Relaxed crystal structures

Rb3TeO4F (P-43m), relaxed in r2SCAN:
{"group": "P-43m", "cell": {"a": 5.897}, "sites": [["Rb", "3c", 0, 0.5, 0.5], ["Te", "1a", 0, 0, 0], ["O", "4e", 0.1783, 0.1783, 0.1783], ["F", "1b", 0.5, 0.5, 0.5]]}

Rb2HfF6 (P-3m1), relaxed in r2SCAN:
{"group": "P-3m1", "cell": {"a": 6.107, "c": 4.773}, "sites": [["Hf", "1a", 0, 0, 0], ["Rb", "2d", "1/3", "2/3", 0.6966], ["F", "6i", 0.1584, 0.8416, 0.2302]]}

RbLuF4 (Cmcm), relaxed in r2SCAN:
{"group": "Cmcm", "cell": {"a": 4.31, "b": 17.504, "c": 6.371}, "sites": [["Lu", "4c", 0, 0.0838, 0.25], ["Rb", "4c", 0.5, 0.1888, 0.75], ["F", "4a", 0, 0, 0], ["F", "4c", 0.5, 0.0806, 0.25], ["F", "8f", 0, 0.1702, 0.0237]]}

Rb5Lu3F14 (P4/mnc), relaxed in r2SCAN:
{"group": "P4/mnc", "cell": {"a": 8.197, "c": 12.686}, "sites": [["Rb", "2b", 0, 0, 0.5], ["Rb", "8g", 0.2849, 0.7849, 0.25], ["Lu", "2a", 0, 0, 0], ["Lu", "4c", 0, 0.5, 0], ["F", "4e", 0, 0, 0.1672], ["F", "8h", 0.08, 0.2485, 0], ["F", "16i", 0.1796, 0.5467, 0.1161]]}

Rb2HfF6 (Fm-3m), relaxed in r2SCAN:
{"group": "Fm-3m", "cell": {"a": 8.797}, "sites": [["Hf", "4a", 0, 0, 0], ["Rb", "8c", 0.25, 0.25, 0.25], ["F", "24e", 0.2269, 0, 0]]}

Rb7CaLu6F27 (Immm), relaxed in r2SCAN:
{"group": "Immm", "cell": {"a": 4.332, "b": 59.034, "c": 6.346}, "sites": [["Ca", "2a", 0, 0, 0], ["Lu", "4h", 0, 0.0525, 0.5], ["Lu", "4h", 0, 0.6508, 0.5], ["Lu", "4g", 0, 0.7007, 0], ["Rb", "2d", 0.5, 0, 0.5], ["Rb", "4h", 0, 0.5834, 0.5], ["Rb", "4h", 0, 0.1198, 0.5], ["Rb", "4g", 0, 0.2318, 0], ["F", "2b", 0, 0.5, 0.5], ["F", "4g", 0, 0.551, 0], ["F", "4g", 0, 0.1516, 0], ["F", "4h", 0, 0.2, 0.5], ["F", "8l", 0, 0.0254, 0.2743], ["F", "8l", 0, 0.0779, 0.2701], ["F", "8l", 0, 0.6253, 0.2726], ["F", "8l", 0, 0.6758, 0.2501], ["F", "8l", 0, 0.7263, 0.2272]]}

RbLuF4 (Cmcm), relaxed in PBE0:
{"group": "Cmcm", "cell": {"a": 4.323, "b": 17.843, "c": 6.406}, "sites": [["Lu", "4c", 0, 0.0824, 0.25], ["Rb", "4c", 0.5, 0.1918, 0.75], ["F", "4a", 0, 0, 0], ["F", "4c", 0.5, 0.0798, 0.25], ["F", "8f", 0, 0.1679, 0.0248]]}

Rb2KLuF6 (P21/c), relaxed in r2SCAN:
{"group": "P2_1/n", "cell": {"a": 6.437, "b": 6.582, "c": 9.128, "beta": 90.16}, "sites": [["Lu", "2a", 0, 0, 0], ["K", "2d", 0, 0, 0.5], ["Rb", "4e", 0.512, 0.9574, 0.2488], ["F", "4e", 0.0855, 0.0339, 0.2244], ["F", "4e", 0.7356, 0.1871, 0.0395], ["F", "4e", 0.183, 0.2612, 0.9483]]}

Rb7CaLu6F27 (R3), relaxed in r2SCAN:
{"group": "R3", "cell": {"a": 11.073, "c": 19.907}, "sites": [["Ca", "3a", 0, 0, 0.245], ["Rb", "3a", 0, 0, 0.7445], ["Lu", "9b", 0.9473, 0.7641, 0.076], ["Lu", "9b", 0.0232, 0.2149, 0.9168], ["Rb", "9b", 0.9194, 0.7314, 0.5686], ["Rb", "9b", 0.0685, 0.2474, 0.4048], ["F", "3a", 0, 0, 0.0611], ["F", "3a", 0, 0, 0.8799], ["F", "3a", 0, 0, 0.3538], ["F", "9b", 0.9913, 0.8116, 0.9588], ["F", "9b", -0.0093, 0.2279, 0.0241], ["F", "9b", 1.0137, 0.8564, 0.1712], ["F", "9b", 0.1167, 0.273, 0.8159], ["F", "9b", 0.9224, 0.7118, 0.4268], ["F", "9b", 0.0928, 0.2882, 0.5449], ["F", "9b", 1.0197, 0.7873, 0.6968], ["F", "9b", -0.0367, 0.1988, 0.2675]]}

Rb7CaLu6F27 (Imm2), relaxed in r2SCAN:
{"group": "Imm2", "cell": {"a": 4.313, "b": 6.351, "c": 59.721}, "sites": [["Lu", "2a", 0, 0, 0], ["Ca", "2b", 0, 0.5, 0.056], ["Lu", "2b", 0, 0.5, 0.9486], ["Lu", "2b", 0, 0.5, 0.6555], ["Lu", "2b", 0, 0.5, 0.3515], ["Lu", "2a", 0, 0, 0.7046], ["Lu", "2a", 0, 0, 0.3022], ["Rb", "2a", 0, 0, 0.5039], ["Rb", "2b", 0, 0.5, 0.5887], ["Rb", "2b", 0, 0.5, 0.4171], ["Rb", "2b", 0, 0.5, 0.1203], ["Rb", "2b", 0, 0.5, 0.8799], ["Rb", "2a", 0, 0, 0.2335], ["Rb", "2a", 0, 0, 0.7702], ["F", "2b", 0, 0.5, 0.4968], ["F", "2a", 0, 0, 0.5471], ["F", "2a", 0, 0, 0.4519], ["F", "2a", 0, 0, 0.1573], ["F", "2a", 0, 0, 0.8519], ["F", "2b", 0, 0.5, 0.2051], ["F", "2b", 0, 0.5, 0.8044], ["F", "4d", 0, 0.2539, 0.0216], ["F", "4d", 0, 0.2546, 0.9745], ["F", "4d", 0, 0.2608, 0.081], ["F", "4d", 0, 0.2725, 0.9239], ["F", "4d", 0, 0.2697, 0.6308], ["F", "4d", 0, 0.2745, 0.3774], ["F", "4d", 0, 0.2563, 0.6813], ["F", "4d", 0, 0.2451, 0.328], ["F", "4d", 0, 0.2254, 0.7305], ["F", "4d", 0, 0.2292, 0.2776]]}
